Relaxed structures: Ca3Ta on amorphous HfSiO4

The learned potential PET-MAD made the oxide and the electrode by melting and quenching. DFT then relaxed the atoms toward forces of 0.1 eV/Å.

A periodic stack of oxide and electrode (Ca25Hf19O76Si19Ta8), relaxed in r2SCAN:
147
Lattice="10.5 0 0 0 10.5 0 0 0 25.3411" pbc="T T T"
Si 9.144 6.926 0.007
Si 1.664 7.43 0.019
O 6.041 1.374 0.124
O 3.833 0.141 0.198
Hf 5.649 3.424 0.222
O 8.758 8.512 0.344
O 9.022 0.879 0.446
O 5.247 6.94 0.523
O 6.06 9.378 0.772
Si 5.244 0.261 1.008
O 3.936 4.628 0.964
O 1.651 8.802 0.957
Hf 2.039 0.478 1.166
O 8.848 6.313 1.515
O 2.027 6.457 1.482
Si 5.564 8.061 1.621
O 0.105 4.151 1.681
O 2.519 2.272 1.772
Hf 2.022 4.199 1.863
O 6.434 4.186 1.988
Si 9.192 1.042 2.053
O 4.224 8.459 2.429
O 5.071 0.629 2.539
O 0.291 0.777 2.476
O 8.68 2.451 2.633
Hf 8.887 4.448 2.597
O 6.766 7.716 2.603
Hf 8.602 8.306 2.582
O 8.429 10.24 2.658
Hf 2.184 7.908 2.859
O 2.422 9.998 3.123
O 0.182 8.09 3.435
Si 5.867 4.558 3.484
O 4.946 5.923 3.518
O 2.244 4.464 3.776
O 9.878 5.24 4.12
Hf 4.443 10.055 4.09
O 5.158 3.348 4.253
O 7.275 4.941 4.258
Hf 1.263 0.654 4.404
O 2.992 7.293 4.58
O 8.549 8.422 4.704
Si 4.569 6.885 4.805
O 0.881 2.491 4.871
O 5.281 8.366 4.943
Si 10.141 8.383 4.998
O 3.157 0.769 5.15
O 5.741 0.522 5.229
Si 1.843 3.764 5.176
O 0.291 9.791 5.451
Si 10.135 5.548 5.672
Hf 4.733 2.168 5.872
O 10.499 7.131 5.949
O 3.066 3.368 6.144
O 5.072 6.051 6.116
O 0.981 4.762 6.165
Ca 6.952 9.384 6.223
Hf 6.852 4.985 6.357
O 8.89 5.148 6.617
O 6.123 3.287 6.891
Ca 2.223 4.048 8.294
Ca 4.973 6.854 8.458
Ca 9.045 6.125 8.753
Ca 3.635 0.053 9.026
Ca 5.874 2.817 9.14
Ca 9.687 2.262 10.314
Ca 1.296 8.059 10.372
Ca 6.917 9.614 10.357
Ta 2.39 2.357 11.096
Ta 1.137 4.781 11.288
Ta 4.285 7.956 11.335
Ta 3.718 5.183 11.419
Ca 6.868 5.435 11.364
Ta 4.707 2.471 12.107
Ta 4.023 10.22 12.201
Ca 9.014 7.682 13.054
Ca 0.883 0.36 13.289
Ca 7.359 1.159 13.424
Ta 2.539 3.696 13.365
Ca 2.163 6.968 13.714
Ca 9.657 4.222 13.965
Ca 5.599 4.609 14.205
Ca 5.588 8.241 14.395
Ca 4.104 1.348 15.101
Ta 7.706 6.212 15.689
Ca 8.711 9.328 16.32
Ca 0.567 2.175 16.602
Ca 2.487 9.236 16.71
Ca 3.693 4.899 16.86
Ca 10.436 6.131 17.302
Ca 7.369 3.446 17.484
Si 3.246 1.79 18.017
O 3.983 3.299 18.458
Ca 6.456 7.1 18.524
O 1.676 2.088 18.597
Si 2.825 7.021 18.774
O 2.956 8.71 18.894
O 3.946 1.029 19.474
O 6.676 2.88 19.669
O 1.481 6.566 19.697
O 4.236 6.676 19.727
O 9.548 2.056 20.174
Hf 4.748 2.82 20.273
Hf 0.967 2.214 20.495
Hf 3.46 9.813 20.496
O 0.85 4.202 20.694
O 1.553 0.208 20.779
O 7.639 0.042 20.903
O 6.506 6.224 20.897
Si 0.899 5.757 20.982
O 5.361 9.216 20.972
Hf 7.821 1.996 21.071
Si 4.916 6.214 21.131
O 4.557 4.641 21.354
O 9.966 6.338 21.427
O 2.993 2.726 21.529
O 2.261 8.46 21.578
Si 6.805 9.42 21.697
O 5.665 1.786 21.842
O 7.732 8.153 22.038
Hf 8.165 6.213 22.142
O 8.15 3.975 22.302
O 1.986 5.921 22.267
O 4.285 7.042 22.408
O 0.683 1.762 22.558
O 3.398 0.033 22.657
Si 2.693 7.372 22.729
Hf 1.306 10.175 22.714
Hf 3.328 3.991 22.969
O 8.142 1.61 23.227
O 9.94 9.78 23.308
O 6.531 9.983 23.286
Hf 4.955 0.861 23.431
Si 8.398 3.156 23.705
O 1.932 8.344 23.88
Si 0.748 2.445 24.027
O 4.32 2.635 24.106
O 5.014 4.988 24.128
O 8.319 6.318 24.12
O 1.838 3.612 24.238
O 9.875 3.219 24.339
Hf 8.409 10.213 24.341
O 2.926 6.471 24.57
O 1.184 1.038 24.792
O 7.396 3.683 24.835
O 0.216 6.806 25.002
Si 4.265 5.848 25.269

A periodic stack of oxide and electrode (Ca25Hf19O76Si19Ta8), relaxed in r2SCAN:
147
Lattice="10.5 0 0 0 10.5 0 0 0 25.6988" pbc="T T T"
O 9.462 3.002 0.036
O 2.092 2.777 0.188
O 4.227 9.439 0.229
Hf 7.613 3.599 0.441
Si 9.198 8.451 0.512
O 5.909 7.181 0.657
O 8.832 10.03 0.808
O 1.843 10.463 0.959
Hf 0.233 4.003 1.053
O 2.877 7.373 1.234
O 4.548 1.174 1.302
Hf 2.454 1.61 1.71
O 7.408 1.621 1.888
O 8.892 7.631 1.867
Hf 5.045 8.415 1.884
Si 7.886 0.059 1.997
O 6.103 4.055 1.971
O 8.994 4.571 1.977
O 0.669 5.899 2.158
O 6.551 9.675 2.229
O 0.695 2.437 2.455
Si 1.889 6.912 2.467
Hf 5.6 2.277 2.75
O 1.318 8.396 3.008
O 3.59 2.596 3.202
Hf 9.18 6.235 3.211
O 5.34 7.06 3.414
O 3.826 9.113 3.397
O 8.874 10.487 3.371
Hf 6.335 5.354 3.506
O 2.724 6.295 3.692
O 1.976 0.414 3.878
Si 2.324 9.308 3.908
Hf 0.081 1.554 4.174
O 6.569 3.441 4.411
O 5.293 1.135 4.481
O 9.622 8.067 4.546
O 9.053 2.646 4.577
Si 9.013 9.521 4.726
O 7.765 6.196 4.756
Hf 3.973 7.086 5.021
Hf 3.387 1.867 5.134
O 10.298 5.366 5.212
O 1.359 2.532 5.341
Si 7.717 2.916 5.409
O 2.401 8.654 5.414
O 7.547 9.338 5.452
O 10.041 0.004 5.558
O 5.45 6.05 6.024
O 5.178 8.61 6.034
Hf 5.906 0.069 6.097
Ca 0.62 7.453 6.126
Hf 6.937 7.38 6.235
O 7.257 1.663 6.324
O 3.61 3.425 6.307
Hf 1.742 4.299 6.388
O 8.12 4.053 6.544
Si 9.34 5.168 6.53
O 2.698 6.106 6.462
O 3.934 0.571 6.615
O 8.776 6.59 7.112
O 10.498 4.644 7.564
Ca 3.388 9.059 7.56
Ca 10.191 0.198 7.919
Ca 4.466 5.109 7.907
Ca 7.473 2.648 8.454
Ca 3.539 1.799 8.73
Ca 8.85 7.243 9.285
Ca 0.578 3.843 9.607
Ca 6.311 9.804 10.04
Ca 1.636 9.051 10.653
Ta 5.705 2.8 10.984
Ca 4.826 6.406 11.602
Ca 8.912 1.354 11.813
Ta 3.268 3.446 11.774
Ta 4.198 0.791 12.049
Ca 8.144 4.718 11.954
Ta 1.731 1.188 12.31
Ca 1.075 6.089 12.704
Ca 8.727 8.264 13.138
Ta 5.529 3.201 13.509
Ta 1.073 3.172 13.706
Ta 3.399 4.553 14.152
Ca 3.001 8.893 14.335
Ca 6.373 0.25 14.611
Ta 3.298 1.912 14.585
Ca 0.097 0.433 15.149
Ca 5.84 6.535 15.26
Ca 8.566 3.72 15.494
Ca 1.646 5.007 16.51
Ca 8.93 8.091 17.189
Ca 4.889 3.285 17.459
Ca 4.646 9.639 17.899
Ca 2.007 1.436 18.297
O 2.744 3.705 18.28
O 0.524 4.826 18.605
O 8.557 3.865 18.999
O 8.913 6.53 19.103
O 8.449 9.192 19.176
Si 9.585 5.075 19.362
Si 1.843 4.24 19.492
O 6.112 10.453 19.5
O 6.125 2.8 19.604
O 8.339 1.355 19.902
Si 7.661 10.394 19.935
Si 7.698 2.87 19.998
O 1.371 2.962 20.404
O 2.545 5.392 20.35
Hf 4.887 1.317 20.559
Hf 8.189 7.723 20.629
O 10.115 5.036 20.876
O 2.293 7.936 21.028
O 6.474 6.935 21.157
O 8.018 3.439 21.466
O 7.673 9.662 21.467
O 3.581 2.374 21.619
Si 2.548 6.449 21.586
Si 1.965 2.294 21.825
O 1.447 0.766 21.851
O 9.551 7.342 21.935
Hf 2.644 9.67 21.909
O 4.635 9.917 21.931
O 4.046 6.344 22.245
O 6.154 1.5 22.306
Si 10.2 5.882 22.258
Si 5.652 6.346 22.438
O 1.292 6.036 22.575
O 6.258 4.836 22.706
Si 7.806 4.158 22.893
Hf 6.284 10.192 22.956
O 1.549 3.103 23.167
O 9.108 5.098 23.184
O 6.098 7.268 23.71
O 2.44 9.059 23.727
Hf 5.281 2.87 23.912
O 7.415 3.099 24.036
O 4.201 1.202 24.332
O 3.738 4.08 24.26
Si 2.174 3.781 24.544
O 6.346 10.473 24.919
O 1.171 4.889 25.148
Si 6.902 6.902 25.145
O 8.16 7.93 25.054
O 7.356 5.373 25.249
Si 4.895 0.403 25.562
Hf 2.111 8.828 25.648
O 0.207 8.313 25.684
